Relaxed structures: MnPd5As

In MnPd5As, one As atom in 4 was replaced by Si, Ge or Pb. All runs used one cell of 28 atoms, in which the atoms and the lattice relaxed.

MnPd5As (P4/mmm), spin-polarized, relaxed in r2SCAN:
{"group": "P4/mmm", "cell": {"a": 3.961, "c": 6.946}, "sites": [["As", "1d", 0.5, 0.5, 0.5], ["Mn", "1a", 0, 0, 0], ["Pd", "1c", 0.5, 0.5, 0], ["Pd", "4i", 0, 0.5, 0.2821]]}

MnPd5As (P4/mmm), spin-polarized, relaxed in r2SCAN+rVV10:
{"group": "P4/mmm", "cell": {"a": 3.945, "c": 6.913}, "sites": [["As", "1d", 0.5, 0.5, 0.5], ["Mn", "1a", 0, 0, 0], ["Pd", "1c", 0.5, 0.5, 0], ["Pd", "4i", 0, 0.5, 0.2819]]}

MnPd5As (P4/mmm), spin-polarized, relaxed in HSE06:
{"group": "P4/mmm", "cell": {"a": 3.962, "c": 6.972}, "sites": [["As", "1d", 0.5, 0.5, 0.5], ["Mn", "1a", 0, 0, 0], ["Pd", "1c", 0.5, 0.5, 0], ["Pd", "4i", 0, 0.5, 0.2868]]}

MnPd5As (P4/mmm), spin-polarized, relaxed in HISS:
{"group": "P4/mmm", "cell": {"a": 3.957, "c": 6.982}, "sites": [["As", "1d", 0.5, 0.5, 0.5], ["Mn", "1a", 0, 0, 0], ["Pd", "1c", 0.5, 0.5, 0], ["Pd", "4i", 0, 0.5, 0.2886]]}

Si substituting for As in MnPd5As (P4/mmm), 1 in 4, spin-polarized, relaxed in r2SCAN:
{"group": "I4/mmm", "cell": {"a": 7.907, "c": 13.828}, "sites": [["As", "2a", 0, 0, 0], ["As", "4c", 0, 0.5, 0], ["Mn", "8f", 0.25, 0.25, 0.25], ["Pd", "4d", 0, 0.5, 0.25], ["Pd", "4e", 0, 0, 0.2512], ["Pd", "16n", 0, 0.2472, 0.3938], ["Pd", "16n", 0, 0.2502, 0.1091], ["Si", "2b", 0, 0, 0.5]]}

Si substituting for As in MnPd5As (P4/mmm), 1 in 4, spin-polarized, relaxed in PBEsol:
{"group": "I4/mmm", "cell": {"a": 7.84, "c": 13.656}, "sites": [["As", "2a", 0, 0, 0], ["As", "4c", 0, 0.5, 0], ["Mn", "8f", 0.25, 0.25, 0.25], ["Pd", "4d", 0, 0.5, 0.25], ["Pd", "4e", 0, 0, 0.2511], ["Pd", "16n", 0, 0.2477, 0.3927], ["Pd", "16n", 0, 0.2501, 0.1099], ["Si", "2b", 0, 0, 0.5]]}

Si substituting for As in MnPd5As (P4/mmm), 1 in 4, spin-polarized, relaxed in r2SCAN+rVV10:
{"group": "I4/mmm", "cell": {"a": 7.874, "c": 13.765}, "sites": [["As", "2a", 0, 0, 0], ["As", "4c", 0, 0.5, 0], ["Mn", "8f", 0.25, 0.25, 0.25], ["Pd", "4d", 0, 0.5, 0.25], ["Pd", "4e", 0, 0, 0.2512], ["Pd", "16n", 0, 0.2473, 0.3936], ["Pd", "16n", 0, 0.2502, 0.1092], ["Si", "2b", 0, 0, 0.5]]}

Si substituting for As in MnPd5As (P4/mmm), 1 in 4, spin-polarized, relaxed in HSE06:
{"group": "I4/mmm", "cell": {"a": 7.912, "c": 13.878}, "sites": [["As", "2a", 0, 0, 0], ["As", "4c", 0, 0.5, 0], ["Mn", "8f", 0.25, 0.25, 0.25], ["Pd", "4d", 0, 0.5, 0.25], ["Pd", "4e", 0, 0, 0.2509], ["Pd", "16n", 0, 0.2473, 0.3956], ["Pd", "16n", 0, 0.2502, 0.1067], ["Si", "2b", 0, 0, 0.5]]}

Si substituting for As in MnPd5As (P4/mmm), 1 in 4, spin-polarized, relaxed in HISS:
{"group": "I4/mmm", "cell": {"a": 7.909, "c": 13.881}, "sites": [["As", "2a", 0, 0, 0], ["As", "4c", 0, 0.5, 0], ["Mn", "8f", 0.25, 0.25, 0.25], ["Pd", "4d", 0, 0.5, 0.25], ["Pd", "4e", 0, 0, 0.2508], ["Pd", "16n", 0, 0.2473, 0.3963], ["Pd", "16n", 0, 0.2502, 0.1059], ["Si", "2b", 0, 0, 0.5]]}

Ge substituting for As in MnPd5As (P4/mmm), 1 in 4, spin-polarized, relaxed in r2SCAN:
{"group": "I4/mmm", "cell": {"a": 7.921, "c": 13.879}, "sites": [["As", "2a", 0, 0, 0], ["As", "4c", 0, 0.5, 0], ["Ge", "2b", 0, 0, 0.5], ["Mn", "8f", 0.25, 0.25, 0.25], ["Pd", "4d", 0, 0.5, 0.25], ["Pd", "4e", 0, 0, 0.2508], ["Pd", "16n", 0, 0.2497, 0.109], ["Pd", "16n", 0, 0.2503, 0.3913]]}

Ge substituting for As in MnPd5As (P4/mmm), 1 in 4, spin-polarized, relaxed in PBEsol:
{"group": "I4/mmm", "cell": {"a": 7.853, "c": 13.707}, "sites": [["As", "2a", 0, 0, 0], ["As", "4c", 0, 0.5, 0], ["Ge", "2b", 0, 0, 0.5], ["Mn", "8f", 0.25, 0.25, 0.25], ["Pd", "4d", 0, 0.5, 0.25], ["Pd", "4e", 0, 0, 0.2507], ["Pd", "16n", 0, 0.2498, 0.1098], ["Pd", "16n", 0, 0.2505, 0.3902]]}

Ge substituting for As in MnPd5As (P4/mmm), 1 in 4, spin-polarized, relaxed in r2SCAN+rVV10:
{"group": "I4/mmm", "cell": {"a": 7.887, "c": 13.815}, "sites": [["As", "2a", 0, 0, 0], ["As", "4c", 0, 0.5, 0], ["Ge", "2b", 0, 0, 0.5], ["Mn", "8f", 0.25, 0.25, 0.25], ["Pd", "4d", 0, 0.5, 0.25], ["Pd", "4e", 0, 0, 0.2508], ["Pd", "16n", 0, 0.2497, 0.1091], ["Pd", "16n", 0, 0.2503, 0.3912]]}

Ge substituting for As in MnPd5As (P4/mmm), 1 in 4, spin-polarized, relaxed in HSE06:
{"group": "I4/mmm", "cell": {"a": 7.932, "c": 13.913}, "sites": [["As", "2a", 0, 0, 0], ["As", "4c", 0, 0.5, 0], ["Ge", "2b", 0, 0, 0.5], ["Mn", "8f", 0.25, 0.25, 0.25], ["Pd", "4d", 0, 0.5, 0.25], ["Pd", "4e", 0, 0, 0.2507], ["Pd", "16n", 0, 0.2496, 0.1067], ["Pd", "16n", 0, 0.2506, 0.3932]]}

Ge substituting for As in MnPd5As (P4/mmm), 1 in 4, spin-polarized, relaxed in HISS:
{"group": "I4/mmm", "cell": {"a": 7.929, "c": 13.912}, "sites": [["As", "2a", 0, 0, 0], ["As", "4c", 0, 0.5, 0], ["Ge", "2b", 0, 0, 0.5], ["Mn", "8f", 0.25, 0.25, 0.25], ["Pd", "4d", 0, 0.5, 0.25], ["Pd", "4e", 0, 0, 0.2506], ["Pd", "16n", 0, 0.2496, 0.1058], ["Pd", "16n", 0, 0.2506, 0.3941]]}

Pb substituting for As in MnPd5As (P4/mmm), 1 in 4, spin-polarized, relaxed in r2SCAN:
{"group": "I4/mmm", "cell": {"a": 7.968, "c": 14.116}, "sites": [["As", "2a", 0, 0, 0], ["As", "4c", 0, 0.5, 0], ["Mn", "8f", 0.25, 0.25, 0.25], ["Pb", "2b", 0, 0, 0.5], ["Pd", "4d", 0, 0.5, 0.25], ["Pd", "4e", 0, 0, 0.2498], ["Pd", "16n", 0, 0.2483, 0.1084], ["Pd", "16n", 0, 0.2591, 0.3834]]}

Pb substituting for As in MnPd5As (P4/mmm), 1 in 4, spin-polarized, relaxed in PBEsol:
{"group": "I4/mmm", "cell": {"a": 7.89, "c": 13.965}, "sites": [["As", "2a", 0, 0, 0], ["As", "4c", 0, 0.5, 0], ["Mn", "8f", 0.25, 0.25, 0.25], ["Pb", "2b", 0, 0, 0.5], ["Pd", "4d", 0, 0.5, 0.25], ["Pd", "4e", 0, 0, 0.2495], ["Pd", "16n", 0, 0.2486, 0.1093], ["Pd", "16n", 0, 0.2586, 0.3824]]}

Pb substituting for As in MnPd5As (P4/mmm), 1 in 4, spin-polarized, relaxed in r2SCAN+rVV10:
{"group": "I4/mmm", "cell": {"a": 7.932, "c": 14.052}, "sites": [["As", "2a", 0, 0, 0], ["As", "4c", 0, 0.5, 0], ["Mn", "8f", 0.25, 0.25, 0.25], ["Pb", "2b", 0, 0, 0.5], ["Pd", "4d", 0, 0.5, 0.25], ["Pd", "4e", 0, 0, 0.2498], ["Pd", "16n", 0, 0.2484, 0.1085], ["Pd", "16n", 0, 0.2589, 0.3834]]}

Pb substituting for As in MnPd5As (P4/mmm), 1 in 4, spin-polarized, relaxed in HSE06:
{"group": "I4/mmm", "cell": {"a": 7.997, "c": 14.086}, "sites": [["As", "2a", 0, 0, 0], ["As", "4c", 0, 0.5, 0], ["Mn", "8f", 0.25, 0.25, 0.25], ["Pb", "2b", 0, 0, 0.5], ["Pd", "4d", 0, 0.5, 0.25], ["Pd", "4e", 0, 0, 0.2504], ["Pd", "16n", 0, 0.2479, 0.1062], ["Pd", "16n", 0, 0.2603, 0.3861]]}

Pb substituting for As in MnPd5As (P4/mmm), 1 in 4, spin-polarized, relaxed in HISS:
{"group": "I4/mmm", "cell": {"a": 8.0, "c": 14.066}, "sites": [["As", "2a", 0, 0, 0], ["As", "4c", 0, 0.5, 0], ["Mn", "8f", 0.25, 0.25, 0.25], ["Pb", "2b", 0, 0, 0.5], ["Pd", "4d", 0, 0.5, 0.25], ["Pd", "4e", 0, 0, 0.2506], ["Pd", "16n", 0, 0.2478, 0.1053], ["Pd", "16n", 0, 0.2607, 0.3873]]}
